Relaxed structures: amorphous Si0.8Sc0.2O1.38N0.35 on 4H-SiC

The learned potential PET-MAD made the insulator by melting and quenching. DFT then relaxed each cell, the stacks only partly.

A periodic stack with two interfaces, and hydrogen caps where the channel is cut (C120H24N16O64Sc8Si152), relaxed in r2SCAN:
384
Lattice="9.2284 5.328 0 -9.2284 5.328 0 0 0 46.1031" pbc="T T T"
Si -6.149 5.322 0.034
Si 3.119 5.313 0.044
Si -1.56 7.96 0.006
Si -3.082 5.35 0.127
Si -4.593 7.986 0.132
C 0.037 1.796 0.53
C 0.018 7.106 0.546
C -3.044 1.759 0.564
C 1.555 4.449 0.631
C -7.709 4.454 0.608
C -1.526 4.465 0.64
C -6.156 7.099 0.637
C 3.097 7.097 0.614
C -1.514 9.745 0.608
C -4.607 4.442 0.673
C 4.666 4.452 0.656
C -3.067 7.102 0.721
Si 0.012 1.78 2.483
Si 3.068 1.772 2.528
Si -4.614 4.439 2.538
Si -1.534 4.444 2.523
Si 1.537 4.44 2.512
Si 4.63 4.448 2.529
Si 0.005 7.104 2.488
Si 3.081 7.101 2.509
Si 6.155 7.097 2.49
Si -1.533 9.761 2.504
Si 1.528 9.771 2.505
Si -3.074 7.104 2.568
C -1.538 0.888 3.142
C 1.538 0.888 3.142
C -6.152 3.552 3.142
C -3.076 3.552 3.142
C 0 3.552 3.142
C 3.076 3.552 3.142
C 6.152 3.552 3.142
C -4.614 6.216 3.142
C -1.538 6.216 3.142
C 1.538 6.216 3.142
C 4.614 6.216 3.142
C 0 8.88 3.142
Si -1.538 0.888 5.036
Si 1.538 0.888 5.036
Si -6.152 3.552 5.036
Si -3.076 3.552 5.036
Si 0 3.552 5.036
Si 3.076 3.552 5.036
Si 6.152 3.552 5.036
Si -4.614 6.216 5.036
Si -1.538 6.216 5.036
Si 1.538 6.216 5.036
Si 4.614 6.216 5.036
Si 0 8.88 5.036
C -3.076 1.776 5.666
C 0 1.776 5.666
C 3.076 1.776 5.666
C -7.69 4.44 5.666
C -4.614 4.44 5.666
C -1.538 4.44 5.666
C 1.538 4.44 5.666
C 4.614 4.44 5.666
C 7.69 4.44 5.666
C -3.076 7.104 5.666
C 0 7.104 5.666
C 3.076 7.104 5.666
Si -3.076 1.776 7.554
Si 0 1.776 7.554
Si 3.076 1.776 7.554
Si -7.69 4.44 7.554
Si -4.614 4.44 7.554
Si -1.538 4.44 7.554
Si 1.538 4.44 7.554
Si 4.614 4.44 7.554
Si 7.69 4.44 7.554
Si -3.076 7.104 7.554
Si 0 7.104 7.554
Si 3.076 7.104 7.554
C 0 0 8.178
C -4.614 2.664 8.178
C -1.538 2.664 8.178
C 1.538 2.664 8.178
C 4.614 2.664 8.178
C -6.152 5.328 8.178
C -3.076 5.328 8.178
C 0 5.328 8.178
C 3.076 5.328 8.178
C 6.152 5.328 8.178
C -1.538 7.992 8.178
C 1.538 7.992 8.178
Si 0 0 10.071
Si -4.614 2.664 10.071
Si -1.538 2.664 10.071
Si 1.538 2.664 10.071
Si 4.614 2.664 10.071
Si -6.152 5.328 10.071
Si -3.076 5.328 10.071
Si 0 5.328 10.071
Si 3.076 5.328 10.071
Si 6.152 5.328 10.071
Si -1.538 7.992 10.071
Si 1.538 7.992 10.071
C -3.076 1.776 10.702
C 0 1.776 10.702
C 3.076 1.776 10.702
C -7.69 4.44 10.702
C -4.614 4.44 10.702
C -1.538 4.44 10.702
C 1.538 4.44 10.702
C 4.614 4.44 10.702
C 7.69 4.44 10.702
C -3.076 7.104 10.702
C 0 7.104 10.702
C 3.076 7.104 10.702
H -3.076 1.776 11.772
H 0 1.776 11.772
H 3.076 1.776 11.772
H -7.69 4.44 11.772
H -4.614 4.44 11.772
H -1.538 4.44 11.772
H 1.538 4.44 11.772
H 4.614 4.44 11.772
H 7.69 4.44 11.772
H -3.076 7.104 11.772
H 0 7.104 11.772
H 3.076 7.104 11.772
H -3.076 1.776 15.632
H 0 1.776 15.632
H 3.076 1.776 15.632
H -7.69 4.44 15.632
H -4.614 4.44 15.632
H -1.538 4.44 15.632
H 1.538 4.44 15.632
H 4.614 4.44 15.632
H 7.69 4.44 15.632
H -3.076 7.104 15.632
H 0 7.104 15.632
H 3.076 7.104 15.632
C -3.076 1.776 16.702
C 0 1.776 16.702
C 3.076 1.776 16.702
C -7.69 4.44 16.702
C -4.614 4.44 16.702
C -1.538 4.44 16.702
C 1.538 4.44 16.702
C 4.614 4.44 16.702
C 7.69 4.44 16.702
C -3.076 7.104 16.702
C 0 7.104 16.702
C 3.076 7.104 16.702
Si 0 0 17.333
Si -4.614 2.664 17.333
Si -1.538 2.664 17.333
Si 1.538 2.664 17.333
Si 4.614 2.664 17.333
Si -6.152 5.328 17.333
Si -3.076 5.328 17.333
Si 0 5.328 17.333
Si 3.076 5.328 17.333
Si 6.152 5.328 17.333
Si -1.538 7.992 17.333
Si 1.538 7.992 17.333
C 0 0 19.227
C -4.614 2.664 19.227
C -1.538 2.664 19.227
C 1.538 2.664 19.227
C 4.614 2.664 19.227
C -6.152 5.328 19.227
C -3.076 5.328 19.227
C 0 5.328 19.227
C 3.076 5.328 19.227
C 6.152 5.328 19.227
C -1.538 7.992 19.227
C 1.538 7.992 19.227
Si -3.076 1.776 19.85
Si 0 1.776 19.85
Si 3.076 1.776 19.85
Si -7.69 4.44 19.85
Si -4.614 4.44 19.85
Si -1.538 4.44 19.85
Si 1.538 4.44 19.85
Si 4.614 4.44 19.85
Si 7.69 4.44 19.85
Si -3.076 7.104 19.85
Si 0 7.104 19.85
Si 3.076 7.104 19.85
C -3.076 1.776 21.738
C 0 1.776 21.738
C 3.076 1.776 21.738
C -7.69 4.44 21.738
C -4.614 4.44 21.738
C -1.538 4.44 21.738
C 1.538 4.44 21.738
C 4.614 4.44 21.738
C 7.69 4.44 21.738
C -3.076 7.104 21.738
C 0 7.104 21.738
C 3.076 7.104 21.738
Si -1.538 0.888 22.369
Si 1.538 0.888 22.369
Si -6.152 3.552 22.369
Si -3.076 3.552 22.369
Si 0 3.552 22.369
Si 3.076 3.552 22.369
Si 6.152 3.552 22.369
Si -4.614 6.216 22.369
Si -1.538 6.216 22.369
Si 1.538 6.216 22.369
Si 4.614 6.216 22.369
Si 0 8.88 22.369
C -1.538 0.888 24.262
C 1.538 0.888 24.262
C -6.152 3.552 24.262
C -3.076 3.552 24.262
C 0 3.552 24.262
C 3.076 3.552 24.262
C 6.152 3.552 24.262
C -4.614 6.216 24.262
C -1.538 6.216 24.262
C 1.538 6.216 24.262
C 4.614 6.216 24.262
C 0 8.88 24.262
Si 0.008 1.78 24.868
Si 3.075 1.776 24.877
Si -4.614 4.443 24.887
Si -1.547 4.431 24.916
Si 4.603 4.436 24.903
Si 7.691 4.443 24.889
Si 1.531 4.453 24.907
Si -3.072 7.102 24.921
Si -0.01 7.09 24.941
Si 3.079 7.103 24.878
Si 6.146 7.094 24.877
Si 1.534 9.764 24.879
C 0.029 1.796 26.727
C 3.065 1.776 26.728
C -4.634 4.444 26.758
C -1.59 4.384 26.824
C 4.575 4.423 26.801
C 1.512 4.478 26.82
C 7.697 4.462 26.764
C -3.063 7.104 26.823
C 3.073 7.105 26.752
C 6.123 7.058 26.75
C 1.516 9.747 26.75
C -0.033 7.064 26.916
Si 1.572 2.688 27.343
Si 0.03 0.031 27.351
Si -1.556 2.551 27.362
Si -4.603 2.669 27.35
Si -6.19 5.335 27.37
Si -3.127 5.315 27.448
Si 3.068 5.349 27.418
Si 6.124 5.278 27.393
Si -4.639 7.958 27.436
Si 1.532 7.992 27.382
Si -1.549 8.046 27.466
Si -0.083 5.227 27.551
O -1.592 2.096 28.94
O 0.13 0.207 28.975
O 1.668 2.9 28.974
O 6.111 5.063 29.024
O -6.249 5.405 28.958
O -4.668 7.866 29.027
O 1.747 7.958 29.017
O 3.075 5.657 29.114
N 4.566 7.964 29.097
O -1.54 8.309 29.102
N -3.216 5.199 29.197
N -0.312 4.793 29.301
Si 3.086 7.268 29.613
Si -0.709 1.181 29.981
Si 0.74 3.631 30.076
Si -3.882 3.803 30.114
Si 6.9 4.075 30.064
Sc -5.22 6.389 30.246
Si -1.783 5.053 30.25
O 0.069 2.343 30.837
O -2.411 3.626 30.861
N 7.809 5.288 30.988
N -5 4.314 31.246
O 1.532 4.546 31.184
O -3.087 8.593 31.21
N 2.944 7.061 31.321
Si 2.829 5.393 31.504
O -1.707 6.1 31.46
O 3.055 2.082 31.62
Si 3.537 8.534 32.255
O 3.774 4.549 32.453
Si 7.91 5.295 32.685
Sc -2.57 7.432 32.661
Si 3.561 2.898 32.88
O 0.228 0.216 33.152
O -6.806 3.97 33.167
O 6.819 6.299 33.296
O 4.501 7.706 33.259
O -4.314 7.621 33.491
O -1.616 9.167 33.516
O 2.374 2.994 34.004
Si -7.902 4.731 34.048
Si 5.786 7.263 34.065
O -2.645 3.235 34.579
O -0.152 2.685 34.768
O 0.589 8.846 34.852
Si 1.388 2.29 35.038
Si -1.009 8.759 35.042
O -1.451 7.18 35.09
N -7.44 5.908 35.244
O 5.221 6.489 35.407
Si -1.416 3.222 35.665
O -1.476 9.679 36.252
Si -1.855 6.261 36.42
O 1.569 2.903 36.533
N -1.444 4.667 36.5
O -3.476 6.539 36.544
N -1.821 2.032 36.909
Si -7.096 5.46 36.865
Si 5.796 6.88 36.853
N -6.671 3.988 37.461
O 3.684 3.97 37.509
O -4.232 2.791 37.581
Si 2.597 2.81 37.736
N -5.908 6.562 37.735
Sc 8.104 5.477 37.827
O -1.282 7.078 37.753
O 5.576 5.628 37.915
O -8.361 5.816 37.93
Si -4.189 6.367 37.975
O 3.085 6.539 38.101
Si 3.45 8.141 38.126
Sc -2.229 3.73 38.411
Si 4.051 5.255 38.388
O -3.733 5.072 38.77
O -3.552 7.625 39.011
Si -1.854 7.831 39.053
O 1.898 2.988 39.173
O -0.517 4.117 39.254
Sc -6.888 5.254 39.449
N -1.292 9.425 39.419
O -2.395 2.111 39.824
O 3.324 8.548 39.775
O 3.859 4.815 39.939
Si 0.66 3.499 40.097
O -1.25 7.248 40.502
O -5.91 6.296 40.666
O 0.099 2.114 40.899
Si -0.649 8.748 40.863
O 1.027 8.705 40.864
Sc -4.637 7.655 40.961
Si -1.532 2.175 41.138
Si 2.534 8.086 41.132
Si 2.869 4.943 41.284
N 1.247 4.461 41.357
O 2.813 6.575 41.544
O -1.679 3.623 41.966
N 3.719 3.813 42.222
O -1.856 1.11 42.341
O -6.083 3.712 42.286
O -3.382 6.909 42.304
O -1.14 9.335 42.308
Sc 0.189 3.862 43.046
Sc -3.007 3.71 43.444
Si 7.721 5.215 43.35
Si 3.413 3.583 43.821
Si -6.105 3.601 43.892
Si -3.231 7.121 43.854
N -4.644 2.876 44.378
O 1.866 2.901 44.352
O 0.047 5.213 44.42
O 6.424 5.17 44.378
O 9.007 5.371 44.375
O -1.523 2.904 44.469
O -6.17 5.134 44.499
O 3.247 5.06 44.533
O -3.135 5.529 44.526
O -1.862 7.788 44.488
N -4.589 7.929 44.522
O 1.8 8.132 44.45
Si 0.025 5.321 46.04
Si 6.21 5.293 46.031
Si 9.21 5.33 46.029
Si -4.587 2.668 46.081
Si -1.518 2.705 46.098
Si 1.599 2.705 46.055
Si 1.569 8.001 46.084

A periodic stack with two interfaces, and hydrogen caps where the channel is cut (C120H24N16O64Sc8Si152), relaxed in r2SCAN:
384
Lattice="9.2284 5.328 0 -9.2284 5.328 0 0 0 45.3929" pbc="T T T"
Si 6.144 5.338 0.022
Si 4.581 7.914 0.05
Si 0.001 10.573 0.029
Si -6.182 5.253 0.093
Si 1.534 7.901 0.067
Si -1.609 7.975 0.052
C 1.456 4.395 0.453
C -0.046 1.73 0.559
C -4.659 4.383 0.637
C -1.63 4.419 0.581
C 4.601 4.439 0.646
C -6.176 7.062 0.587
C -3.15 7.088 0.634
C -0.046 7.079 0.618
C -1.563 9.747 0.618
C 3.048 7.032 0.677
C 6.127 7.084 0.699
C 1.525 9.707 0.689
Si -0.009 1.769 2.49
Si -4.614 4.431 2.53
Si -1.556 4.438 2.49
Si 1.517 4.432 2.454
Si 4.615 4.444 2.519
Si 7.685 4.438 2.52
Si -6.154 7.097 2.504
Si -3.092 7.101 2.515
Si -0.005 7.095 2.513
Si 3.075 7.087 2.538
Si 6.148 7.101 2.545
Si 1.538 9.756 2.552
C -1.538 0.888 3.142
C 1.538 0.888 3.142
C -6.152 3.552 3.142
C -3.076 3.552 3.142
C 0 3.552 3.142
C 3.076 3.552 3.142
C 6.152 3.552 3.142
C -4.614 6.216 3.142
C -1.538 6.216 3.142
C 1.538 6.216 3.142
C 4.614 6.216 3.142
C 0 8.88 3.142
Si -1.538 0.888 5.036
Si 1.538 0.888 5.036
Si -6.152 3.552 5.036
Si -3.076 3.552 5.036
Si 0 3.552 5.036
Si 3.076 3.552 5.036
Si 6.152 3.552 5.036
Si -4.614 6.216 5.036
Si -1.538 6.216 5.036
Si 1.538 6.216 5.036
Si 4.614 6.216 5.036
Si 0 8.88 5.036
C -3.076 1.776 5.666
C 0 1.776 5.666
C 3.076 1.776 5.666
C -7.69 4.44 5.666
C -4.614 4.44 5.666
C -1.538 4.44 5.666
C 1.538 4.44 5.666
C 4.614 4.44 5.666
C 7.69 4.44 5.666
C -3.076 7.104 5.666
C 0 7.104 5.666
C 3.076 7.104 5.666
Si -3.076 1.776 7.554
Si 0 1.776 7.554
Si 3.076 1.776 7.554
Si -7.69 4.44 7.554
Si -4.614 4.44 7.554
Si -1.538 4.44 7.554
Si 1.538 4.44 7.554
Si 4.614 4.44 7.554
Si 7.69 4.44 7.554
Si -3.076 7.104 7.554
Si 0 7.104 7.554
Si 3.076 7.104 7.554
C 0 0 8.178
C -4.614 2.664 8.178
C -1.538 2.664 8.178
C 1.538 2.664 8.178
C 4.614 2.664 8.178
C -6.152 5.328 8.178
C -3.076 5.328 8.178
C 0 5.328 8.178
C 3.076 5.328 8.178
C 6.152 5.328 8.178
C -1.538 7.992 8.178
C 1.538 7.992 8.178
Si 0 0 10.071
Si -4.614 2.664 10.071
Si -1.538 2.664 10.071
Si 1.538 2.664 10.071
Si 4.614 2.664 10.071
Si -6.152 5.328 10.071
Si -3.076 5.328 10.071
Si 0 5.328 10.071
Si 3.076 5.328 10.071
Si 6.152 5.328 10.071
Si -1.538 7.992 10.071
Si 1.538 7.992 10.071
C -3.076 1.776 10.702
C 0 1.776 10.702
C 3.076 1.776 10.702
C -7.69 4.44 10.702
C -4.614 4.44 10.702
C -1.538 4.44 10.702
C 1.538 4.44 10.702
C 4.614 4.44 10.702
C 7.69 4.44 10.702
C -3.076 7.104 10.702
C 0 7.104 10.702
C 3.076 7.104 10.702
H -3.076 1.776 11.772
H 0 1.776 11.772
H 3.076 1.776 11.772
H -7.69 4.44 11.772
H -4.614 4.44 11.772
H -1.538 4.44 11.772
H 1.538 4.44 11.772
H 4.614 4.44 11.772
H 7.69 4.44 11.772
H -3.076 7.104 11.772
H 0 7.104 11.772
H 3.076 7.104 11.772
H -3.076 1.776 15.632
H 0 1.776 15.632
H 3.076 1.776 15.632
H -7.69 4.44 15.632
H -4.614 4.44 15.632
H -1.538 4.44 15.632
H 1.538 4.44 15.632
H 4.614 4.44 15.632
H 7.69 4.44 15.632
H -3.076 7.104 15.632
H 0 7.104 15.632
H 3.076 7.104 15.632
C -3.076 1.776 16.702
C 0 1.776 16.702
C 3.076 1.776 16.702
C -7.69 4.44 16.702
C -4.614 4.44 16.702
C -1.538 4.44 16.702
C 1.538 4.44 16.702
C 4.614 4.44 16.702
C 7.69 4.44 16.702
C -3.076 7.104 16.702
C 0 7.104 16.702
C 3.076 7.104 16.702
Si 0 0 17.333
Si -4.614 2.664 17.333
Si -1.538 2.664 17.333
Si 1.538 2.664 17.333
Si 4.614 2.664 17.333
Si -6.152 5.328 17.333
Si -3.076 5.328 17.333
Si 0 5.328 17.333
Si 3.076 5.328 17.333
Si 6.152 5.328 17.333
Si -1.538 7.992 17.333
Si 1.538 7.992 17.333
C 0 0 19.227
C -4.614 2.664 19.227
C -1.538 2.664 19.227
C 1.538 2.664 19.227
C 4.614 2.664 19.227
C -6.152 5.328 19.227
C -3.076 5.328 19.227
C 0 5.328 19.227
C 3.076 5.328 19.227
C 6.152 5.328 19.227
C -1.538 7.992 19.227
C 1.538 7.992 19.227
Si -3.076 1.776 19.85
Si 0 1.776 19.85
Si 3.076 1.776 19.85
Si -7.69 4.44 19.85
Si -4.614 4.44 19.85
Si -1.538 4.44 19.85
Si 1.538 4.44 19.85
Si 4.614 4.44 19.85
Si 7.69 4.44 19.85
Si -3.076 7.104 19.85
Si 0 7.104 19.85
Si 3.076 7.104 19.85
C -3.076 1.776 21.738
C 0 1.776 21.738
C 3.076 1.776 21.738
C -7.69 4.44 21.738
C -4.614 4.44 21.738
C -1.538 4.44 21.738
C 1.538 4.44 21.738
C 4.614 4.44 21.738
C 7.69 4.44 21.738
C -3.076 7.104 21.738
C 0 7.104 21.738
C 3.076 7.104 21.738
Si -1.538 0.888 22.369
Si 1.538 0.888 22.369
Si -6.152 3.552 22.369
Si -3.076 3.552 22.369
Si 0 3.552 22.369
Si 3.076 3.552 22.369
Si 6.152 3.552 22.369
Si -4.614 6.216 22.369
Si -1.538 6.216 22.369
Si 1.538 6.216 22.369
Si 4.614 6.216 22.369
Si 0 8.88 22.369
C -1.538 0.888 24.262
C 1.538 0.888 24.262
C -6.152 3.552 24.262
C -3.076 3.552 24.262
C 0 3.552 24.262
C 3.076 3.552 24.262
C 6.152 3.552 24.262
C -4.614 6.216 24.262
C -1.538 6.216 24.262
C 1.538 6.216 24.262
C 4.614 6.216 24.262
C 0 8.88 24.262
Si -3.066 1.78 24.869
Si 0.012 1.778 24.905
Si -7.693 4.45 24.895
Si -4.61 4.439 24.902
Si -1.523 4.446 24.898
Si 1.537 4.444 24.905
Si 4.622 4.45 24.922
Si 7.696 4.45 24.906
Si -6.145 7.103 24.881
Si -3.065 7.11 24.869
Si 0.002 7.113 24.884
Si 3.081 7.101 24.914
C -3.018 1.817 26.731
C -6.098 7.115 26.736
C -3.02 7.135 26.717
C 0.023 7.159 26.739
C 0.053 1.806 26.819
C -4.571 4.447 26.816
C -7.669 4.483 26.77
C -1.482 4.476 26.814
C 1.547 4.464 26.792
C 7.718 4.495 26.806
C 3.111 7.113 26.826
C 4.654 4.485 26.858
Si -3.025 5.389 27.338
Si -4.553 2.651 27.404
Si -1.483 2.695 27.364
Si 1.633 2.677 27.421
Si -6.12 5.347 27.395
Si 0.048 5.437 27.431
Si 6.206 5.414 27.425
Si -4.547 7.987 27.374
Si -1.508 8.035 27.411
Si 1.556 8.033 27.39
Si 0.038 0.037 27.461
Si 3.067 5.33 27.461
O -6.155 5.327 29.033
O -2.903 5.536 28.958
O 0.053 5.749 29.033
O -4.477 7.828 28.962
O 4.932 7.767 29.021
O 1.522 8.126 28.983
O -1.55 8.157 29.021
O 0.026 0.099 29.143
O -1.529 2.593 29.081
N 1.827 2.629 29.131
O 2.874 5.194 29.091
O 6.398 5.732 29.108
Si -2.94 2 29.86
Si 2.28 4.02 30.093
Sc -1.627 9.638 30.237
Sc 1.682 9.586 30.204
Sc -5.573 6.961 30.259
Sc 0.263 2.212 30.407
Si -2.692 5.301 30.493
O -3.126 3.683 30.677
Si 0.257 5.716 30.673
N 0.764 4.147 30.906
N 3.414 3.48 31.211
O -1.35 5.855 31.169
O 6.056 4.167 31.325
O -7.414 6.166 31.27
O -2.268 1.597 31.425
N -6.023 3.492 31.401
O -4.099 5.649 31.359
O 1.325 6.753 31.437
O -0.016 9.477 31.626
Si -4.499 4.013 31.692
Si 4.557 4.583 31.724
N 4.166 6.189 31.712
Si 2.886 7.212 32.009
Si -7.321 6.369 32.868
Si -2.794 2.12 32.98
O 0.865 2.276 33.026
O -3.817 3.384 33.015
O -5.786 6.764 33.206
Si -0.074 9.517 33.228
O 4.908 3.946 33.491
O -1.507 2.784 33.736
O 7.672 4.677 33.682
O 2.862 7.631 33.656
N -7.98 5.163 33.909
O 5.85 6.334 34.002
O 0.043 8.081 33.997
Si 4.272 2.491 34.132
Si -0.026 2.712 34.309
Si 6.182 4.783 34.332
O -3.646 7.107 34.65
O 0.644 4.103 34.812
O 3.039 5.458 34.873
Si 3.039 7.047 35.13
O 3.098 2.98 35.172
Si 2.137 4.267 35.429
O 0.125 1.625 35.525
Si -8.114 5.653 35.597
Si 0.316 8.092 35.57
N 6.132 4.247 35.915
O 1.698 7.415 35.974
O 4.17 7.451 36.267
O 0.396 9.638 36.266
Sc -2.87 7.483 36.389
O -6.83 6.059 36.488
O -0.826 7.488 36.504
O 1.906 4.576 36.997
O -4.268 6.51 37.257
Si 6.155 4.905 37.451
O 6.344 6.545 37.538
Si -5.79 6.591 37.691
Si 4.792 7.038 37.72
O 4.399 5.246 37.843
Si 2.983 4.377 38.17
O 3.233 2.812 38.263
Sc -0.321 8.607 38.276
N -2.345 9.228 38.574
O -6.059 5.679 38.955
O -0.961 6.82 39.003
N 4.446 7.889 39.098
O 1.572 7.707 39.249
O 0.613 10.171 39.287
O 2.451 5.121 39.474
Sc -6.463 4.05 39.734
Si 2.023 6.484 40.215
Si -0.791 6.447 40.493
Sc -2.626 9.012 40.661
Si -8.935 5.311 40.785
Si 4.703 7.871 40.769
O 0.646 6.038 41.05
O 0.86 1.455 41.249
O 8.072 4.852 41.245
N -4.823 4.125 41.319
N 3.212 7.023 41.35
N -2.032 6.827 41.465
O 6.004 7.159 41.507
O 5.01 4.329 41.566
O 1.46 9.66 41.589
O 2.566 3.538 41.797
O -5.772 6.503 41.992
Si 2.078 2.055 42.149
Si -4.849 5.252 42.511
Si 3.858 4.095 42.644
Si -1.965 6.417 43.086
Si 3.138 6.992 43.051
Si 6.109 7.067 43.12
Si 1.554 9.482 43.182
N 3.189 5.377 43.629
N -3.446 5.567 43.58
O 1.526 2.203 43.694
O -1.857 2.578 43.749
O -0.669 5.552 43.703
N 4.605 7.704 43.726
N 1.777 7.899 43.716
O 4.385 2.984 43.768
O -6.223 4.93 43.775
O 6.258 5.559 43.782
O -1.774 7.877 43.827
O 0.292 10.276 43.816
Si 1.498 2.561 45.287
Si -3.216 5.321 45.339
Si -0.16 5.337 45.28
Si -1.613 2.636 45.386
Si 4.563 2.701 45.372
Si 3.06 5.276 45.356
